Relaxed structures: Fd-3m LaNi2(111) on F-43m AlSb(111)A

3 cells of LaNi2(111) on 4 of AlSb(111)A, with [11-2] along [10-1]; the film is strained by −2.2% and −2.2% in the plane and +2.5% along its normal. The learned potential PET-MAD placed the film on the substrate, for up to three pairs of terminations. DFT then relaxed up to 6 Å on each side of the interface, with the rest of the substrate held and the rest of the film rigid, and the same atoms of each slab alone.

The interface (28 Al, 18 La, 36 Ni and 28 Sb atoms), relaxed in r2SCAN+rVV10:
110
Lattice="8.7189 0 0 -4.3594 7.5508 0 0 0 50.4" pbc="T T F"
Al 0.002 5.039 6.95
Sb 4.36 2.517 7.686
Sb 0.002 2.628 8.061
Sb -2.088 6.24 8.063
Sb 2.092 6.245 8.06
Al 0.003 0.008 8.618
Al 4.361 0.185 8.941
Al 2.34 3.688 8.936
Al 6.38 3.685 8.936
Sb 0.001 0 11.393
Sb 4.36 0.008 11.59
Sb 2.188 3.77 11.586
Sb 6.532 3.77 11.586
Al 2.18 1.258 12.413
Al 6.539 1.258 12.413
Al 0 5.034 12.413
Al 4.359 5.034 12.413
Sb 2.18 1.258 15.082
Sb 6.539 1.258 15.082
Sb 0 5.034 15.082
Sb 4.359 5.034 15.082
Al 0 2.517 15.972
Al 4.359 2.517 15.972
Al -2.18 6.292 15.972
Al 2.18 6.292 15.972
Sb 0 2.517 18.642
Sb 4.359 2.517 18.642
Sb -2.18 6.292 18.642
Sb 2.18 6.292 18.642
Al 0 0 19.532
Al 4.359 0 19.532
Al -2.18 3.775 19.532
Al 2.18 3.775 19.532
Sb 0 0 22.201
Sb 4.359 0 22.201
Sb -2.18 3.775 22.201
Sb 2.18 3.775 22.201
Al 2.18 1.258 23.091
Al 6.539 1.258 23.091
Al 0 5.034 23.091
Al 4.359 5.034 23.091
Sb -0.018 4.862 25.689
Sb 6.48 1.237 25.778
Sb 2.223 1.256 25.765
Sb 4.35 5.071 25.843
Al -2.068 6.275 26.525
Al 2.043 6.251 26.621
Al -0.013 2.372 26.741
Al 4.352 2.56 26.784
Al 1.82 3.703 28.376
Sb -1.402 6.292 29.157
Sb 1.457 6.294 29.296
Sb -0.316 2.296 29.475
Sb 4.102 2.749 29.474
La 4.48 6.304 30.462
Al 2.855 0.745 31.177
Al -1.505 4.28 31.186
Ni -0.103 6.288 31.435
Ni 0.502 1.105 31.557
La 6.114 1.219 31.552
La 1.763 3.807 31.6
Ni 4.867 3.931 31.569
Ni 4.007 0.199 33.345
Ni 1.874 1.406 33.413
Ni 6.234 3.635 33.426
Ni -0.365 4.852 33.359
Ni 3.75 5.081 33.378
Ni 1.648 6.297 33.364
Ni 3.733 7.524 33.372
Ni -0.402 2.444 33.452
Ni 3.965 2.603 33.46
La -2.585 6.306 33.749
La 6.098 1.253 35.031
La 1.75 3.791 35.031
Ni 3.133 6.306 35.53
Ni 3.235 1.31 35.56
Ni -1.126 3.737 35.559
La 0.423 1.054 36.022
La 4.786 4.013 36.032
La 0.042 6.298 36.022
Ni 2.466 0 37.667
Ni 6.83 -0.001 37.67
Ni 4.643 1.26 37.663
Ni 2.47 2.516 37.67
Ni 6.825 2.517 37.667
Ni 0.283 3.777 37.663
Ni -1.889 5.033 37.67
Ni 2.466 5.034 37.667
Ni 4.643 6.294 37.663
La 0.29 1.26 39.243
La 4.649 3.777 39.243
La 0.29 6.294 39.243
Ni 6.101 1.26 39.768
Ni 1.742 3.777 39.768
Ni -2.618 6.294 39.768
La 3.196 1.26 40.362
La -1.163 3.776 40.362
La 3.196 6.293 40.362
Ni 5.388 0.014 41.936
Ni 7.545 1.259 41.939
Ni 1.029 2.531 41.936
Ni 5.388 2.508 41.938
Ni 3.185 3.776 41.939
Ni 1.029 5.025 41.938
Ni 5.388 5.048 41.936
Ni -1.174 6.293 41.939
Ni -3.33 7.542 41.938
La 3.204 1.264 43.503
La -1.156 3.781 43.503
La 3.204 6.298 43.503

The strained slab of Fd-3m LaNi2(111) alone (18 La and 36 Ni atoms), relaxed in r2SCAN+rVV10:
54
Lattice="8.7189 0 0 -4.3594 7.5508 0 0 0 25.6" pbc="T T F"
La 3.006 6.284 6.6
La 1.376 3.139 6.935
La 5.776 1.894 6.959
Ni 0.01 1.015 7.22
Ni 4.355 4.01 7.226
Ni 0.612 6.275 7.218
La -2.289 6.292 7.566
Ni 3.993 0.148 8.939
Ni -0.353 4.875 8.946
Ni 1.781 1.241 8.99
Ni -0.507 2.453 9.02
Ni 3.855 2.577 9.021
Ni 6.142 3.794 8.992
Ni 3.917 5.122 9.2
Ni 1.734 6.297 9.231
Ni 3.9 7.474 9.203
La 1.753 3.727 10.541
La 6.114 1.295 10.555
Ni 3.313 1.37 11.139
Ni -1.058 3.65 11.141
Ni 3.031 6.283 11.25
La -0.253 6.289 11.406
La 0.579 0.785 11.462
La 4.926 4.235 11.469
Ni 4.662 1.249 13.242
Ni 2.49 2.505 13.25
Ni 6.845 2.506 13.246
Ni 0.302 3.766 13.242
Ni -1.87 5.022 13.25
Ni 2.485 5.023 13.246
Ni 4.662 6.283 13.242
Ni -1.874 7.54 13.246
Ni 2.489 7.539 13.25
La 0.309 1.249 14.823
La 4.668 3.766 14.823
La 0.309 6.283 14.823
Ni 6.121 1.25 15.348
Ni 1.761 3.767 15.348
Ni -2.598 6.283 15.348
La 3.216 1.248 15.942
La -1.144 3.765 15.942
La 3.216 6.282 15.942
Ni 5.407 0.003 17.516
Ni 7.564 1.248 17.519
Ni 1.048 2.52 17.516
Ni 5.408 2.497 17.518
Ni 3.205 3.765 17.519
Ni 1.048 5.014 17.518
Ni 5.407 5.037 17.516
Ni -1.155 6.282 17.519
Ni -3.311 7.531 17.518
La 3.223 1.253 19.082
La -1.137 3.77 19.082
La 3.223 6.287 19.082

The interface (28 Al, 18 La, 36 Ni and 28 Sb atoms), relaxed in r2SCAN+rVV10:
110
Lattice="8.7189 0 0 -4.3594 7.5508 0 0 0 50.4" pbc="T T F"
Sb 4.359 2.458 6.763
Sb -2.126 6.327 6.768
Sb 2.126 6.329 6.77
Al 4.357 0.007 7.931
Al 2.756 4.11 8.002
Al 5.966 4.109 8.004
Al 4.362 6.901 8.004
Sb 0.003 0.021 10.593
Sb 4.361 0.006 10.61
Sb -2.167 3.775 10.594
Sb 2.175 3.778 10.594
Al 2.193 1.262 11.481
Al 6.529 1.259 11.48
Al 4.364 5.043 11.49
Al 0.002 5.053 11.48
Sb 2.18 1.258 14.159
Sb 6.539 1.258 14.159
Sb 0 5.034 14.159
Sb 4.359 5.034 14.159
Al 0 2.517 15.049
Al 4.359 2.517 15.049
Al -2.18 6.292 15.049
Al 2.18 6.292 15.049
Sb 0 2.517 17.719
Sb 4.359 2.517 17.719
Sb -2.18 6.292 17.719
Sb 2.18 6.292 17.719
Al 0 0 18.608
Al 4.359 0 18.608
Al -2.18 3.775 18.608
Al 2.18 3.775 18.608
Sb 0 0 21.278
Sb 4.359 0 21.278
Sb -2.18 3.775 21.278
Sb 2.18 3.775 21.278
Al 2.18 1.258 22.168
Al 6.539 1.258 22.168
Al 0 5.034 22.168
Al 4.359 5.034 22.168
Sb 2.18 1.258 24.837
Sb 6.539 1.258 24.837
Sb 0 5.034 24.837
Sb 4.359 5.034 24.837
Al 0.008 2.509 25.634
Al 4.361 2.532 25.695
Al -2.185 6.272 25.696
Al 2.163 6.318 25.825
Sb 0.222 2.285 28.245
Sb 4.302 2.676 28.378
Sb -2.147 6.031 28.356
Sb 1.922 6.726 28.508
Al 1.906 4.166 29.192
Al 2.327 0.969 29.52
Al -1.847 3.474 29.515
Al 4.195 5.412 29.474
La 7.974 0.512 31.232
La -0.557 6.113 31.293
Ni 2.781 5.218 31.473
La 4.427 2.843 31.632
Sb 1.113 3.216 31.706
Ni 2.281 0.923 31.819
Ni -1.437 3.342 31.792
Ni 1.904 6.972 33.334
Ni 4.134 5.708 33.472
Ni 4.115 0.689 33.56
Ni 6.292 1.899 33.576
Ni -2.466 4.506 33.63
Ni -2.48 6.937 33.578
Ni 1.947 4.523 33.688
Ni 1.949 2.014 33.847
Ni -0.266 3.239 33.829
La -0.285 0.664 34.847
La -0.239 5.789 34.896
La 4.091 3.269 35.05
Ni 5.548 0.743 35.731
Ni -3.19 5.762 35.74
Ni 1.195 3.27 35.858
La 2.621 0.7 36.304
La -1.685 3.262 36.306
La 2.636 5.807 36.294
Ni 6.993 0.73 37.878
Ni 0.457 1.987 37.882
Ni 4.821 1.986 37.886
Ni 2.634 3.246 37.878
Ni 0.462 4.503 37.886
Ni 4.817 4.504 37.882
Ni -1.726 5.763 37.878
Ni -3.898 7.02 37.886
Ni 0.457 7.021 37.882
La 2.64 0.73 39.459
La -1.719 3.247 39.459
La 2.64 5.763 39.459
Ni -0.267 0.73 39.984
Ni 4.093 3.247 39.984
Ni -0.267 5.764 39.984
La 5.547 0.729 40.578
La 1.188 3.246 40.578
La -3.172 5.763 40.578
Ni 1.177 0.729 42.155
Ni -0.98 1.978 42.154
Ni 3.379 2.001 42.152
Ni 5.536 3.246 42.155
Ni -0.98 4.518 42.152
Ni 3.38 4.495 42.154
Ni 1.177 5.763 42.155
Ni -0.98 7.012 42.154
Ni 3.379 7.035 42.152
La 5.554 0.734 43.718
La 1.195 3.251 43.718
La -3.165 5.768 43.718

The interface (28 Al, 18 La, 36 Ni and 28 Sb atoms), relaxed in r2SCAN+rVV10:
110
Lattice="8.7189 0 0 -4.3594 7.5508 0 0 0 50.4" pbc="T T F"
Al 0.002 5.039 6.853
Sb 4.36 2.517 7.588
Sb 0.002 2.628 7.963
Sb -2.088 6.24 7.966
Sb 2.092 6.245 7.962
Al 0.003 0.008 8.521
Al 4.361 0.185 8.843
Al 2.34 3.688 8.839
Al 6.38 3.685 8.839
Sb 0.001 0 11.295
Sb 4.36 0.008 11.492
Sb 2.188 3.77 11.489
Sb 6.532 3.77 11.488
Al 2.18 1.258 12.315
Al 6.539 1.258 12.315
Al 0 5.034 12.315
Al 4.359 5.034 12.315
Sb 2.18 1.258 14.985
Sb 6.539 1.258 14.985
Sb 0 5.034 14.985
Sb 4.359 5.034 14.985
Al 0 2.517 15.874
Al 4.359 2.517 15.874
Al -2.18 6.292 15.874
Al 2.18 6.292 15.874
Sb 0 2.517 18.544
Sb 4.359 2.517 18.544
Sb -2.18 6.292 18.544
Sb 2.18 6.292 18.544
Al 0 0 19.434
Al 4.359 0 19.434
Al -2.18 3.775 19.434
Al 2.18 3.775 19.434
Sb 0 0 22.104
Sb 4.359 0 22.104
Sb -2.18 3.775 22.104
Sb 2.18 3.775 22.104
Al 2.18 1.258 22.993
Al 6.539 1.258 22.993
Al 0 5.034 22.993
Al 4.359 5.034 22.993
Sb 2.043 1.209 25.646
Sb 6.563 1.22 25.674
Sb 4.352 4.877 25.665
Sb -0.012 5.132 25.681
Al 4.29 2.337 26.529
Al -0.056 2.62 26.571
Al 2.3 6.247 26.641
Al -2.31 6.244 26.654
Al 0.055 6.753 28.381
Sb 3.814 1.715 29.016
Sb -0.359 2.645 29.175
Sb -2.283 5.875 29.397
Sb 2.447 6 29.391
Al 1.274 3.957 31.001
La 0.382 0.464 31.137
La 4.358 3.87 31.2
Al -1.321 4.049 31.319
La 0.19 7.311 31.46
Ni 2.226 2.876 32.991
Ni 2.266 5.419 33.034
Ni 0.139 4.277 33.096
Ni 6.445 2.837 33.158
Ni -2.201 5.452 33.184
Ni 6.55 0.374 33.33
Ni 4.342 1.639 33.35
Ni 4.39 6.636 33.294
Ni 2.216 0.36 33.363
La 0.005 1.793 34.438
La 4.287 4.162 34.621
La 0.026 6.578 34.727
Ni 1.451 4.172 35.347
Ni 5.815 1.654 35.383
Ni -2.913 6.665 35.385
La 2.856 1.63 35.93
La -1.503 4.126 35.896
La 2.958 6.755 35.908
Ni 0.72 0.371 37.483
Ni 5.075 0.372 37.48
Ni 7.251 1.631 37.475
Ni 0.715 2.889 37.48
Ni 5.079 2.888 37.483
Ni 2.892 4.148 37.475
Ni 0.719 5.405 37.483
Ni 5.075 5.406 37.48
Ni -1.468 6.665 37.475
La 2.901 1.628 39.074
La -1.459 4.145 39.074
La 2.901 6.662 39.074
Ni -0.009 1.629 39.565
Ni 4.35 4.146 39.565
Ni -0.009 6.663 39.565
La 5.807 1.627 40.252
La 1.448 4.144 40.252
La -2.912 6.661 40.252
Ni 3.641 0.338 41.705
Ni 8.002 0.405 41.701
Ni 1.402 1.63 41.703
Ni -0.718 2.855 41.705
Ni 3.642 2.922 41.701
Ni 5.761 4.147 41.703
Ni -0.717 5.439 41.701
Ni 3.641 5.372 41.705
Ni 1.402 6.664 41.703
Ni 2.896 1.637 43.515
Ni -1.463 4.154 43.515
Ni 2.896 6.671 43.515
La 5.801 1.637 43.605
La 1.442 4.154 43.605
La -2.917 6.671 43.605

The strained slab of Fd-3m LaNi2(111) alone (18 La and 36 Ni atoms), relaxed in r2SCAN+rVV10:
54
Lattice="8.7189 0 0 -4.3594 7.5508 0 0 0 25.6" pbc="T T F"
La -0.694 1.775 6.777
La 3.655 4.308 6.773
La -0.692 6.821 6.778
Ni 2.011 0.409 8.391
Ni 6.376 0.398 8.385
Ni 4.221 1.667 8.403
Ni 2.017 2.915 8.384
Ni 6.372 2.925 8.391
Ni -0.139 4.184 8.402
Ni -2.343 5.433 8.384
Ni 2.011 5.443 8.392
Ni 4.221 6.701 8.402
La -0.02 1.642 9.943
La 4.339 4.155 9.939
La -0.023 6.67 9.943
Ni 5.784 1.639 10.547
Ni 1.424 4.157 10.548
Ni -2.935 6.674 10.548
La 2.893 1.647 11.12
La -1.47 4.163 11.12
La 2.892 6.681 11.12
Ni 0.695 0.376 12.683
Ni 5.05 0.377 12.679
Ni 7.226 1.637 12.675
Ni 0.69 2.894 12.679
Ni 5.054 2.893 12.683
Ni 2.867 4.154 12.675
Ni 0.695 5.41 12.683
Ni 5.05 5.411 12.679
Ni -1.493 6.67 12.675
La 2.876 1.633 14.274
La -1.484 4.15 14.274
La 2.876 6.667 14.274
Ni -0.034 1.634 14.765
Ni 4.325 4.151 14.765
Ni -0.034 6.668 14.765
La 5.782 1.633 15.451
La 1.423 4.149 15.451
La -2.937 6.666 15.451
Ni 3.616 0.344 16.904
Ni 7.977 0.411 16.901
Ni 1.377 1.636 16.903
Ni -0.743 2.861 16.904
Ni 3.617 2.928 16.901
Ni 5.737 4.153 16.903
Ni -0.742 5.445 16.901
Ni 3.616 5.378 16.904
Ni 1.377 6.67 16.903
Ni 2.872 1.643 18.715
Ni -1.488 4.159 18.715
Ni 2.871 6.676 18.715
La 5.777 1.643 18.805
La 1.417 4.16 18.805
La -2.942 6.677 18.805
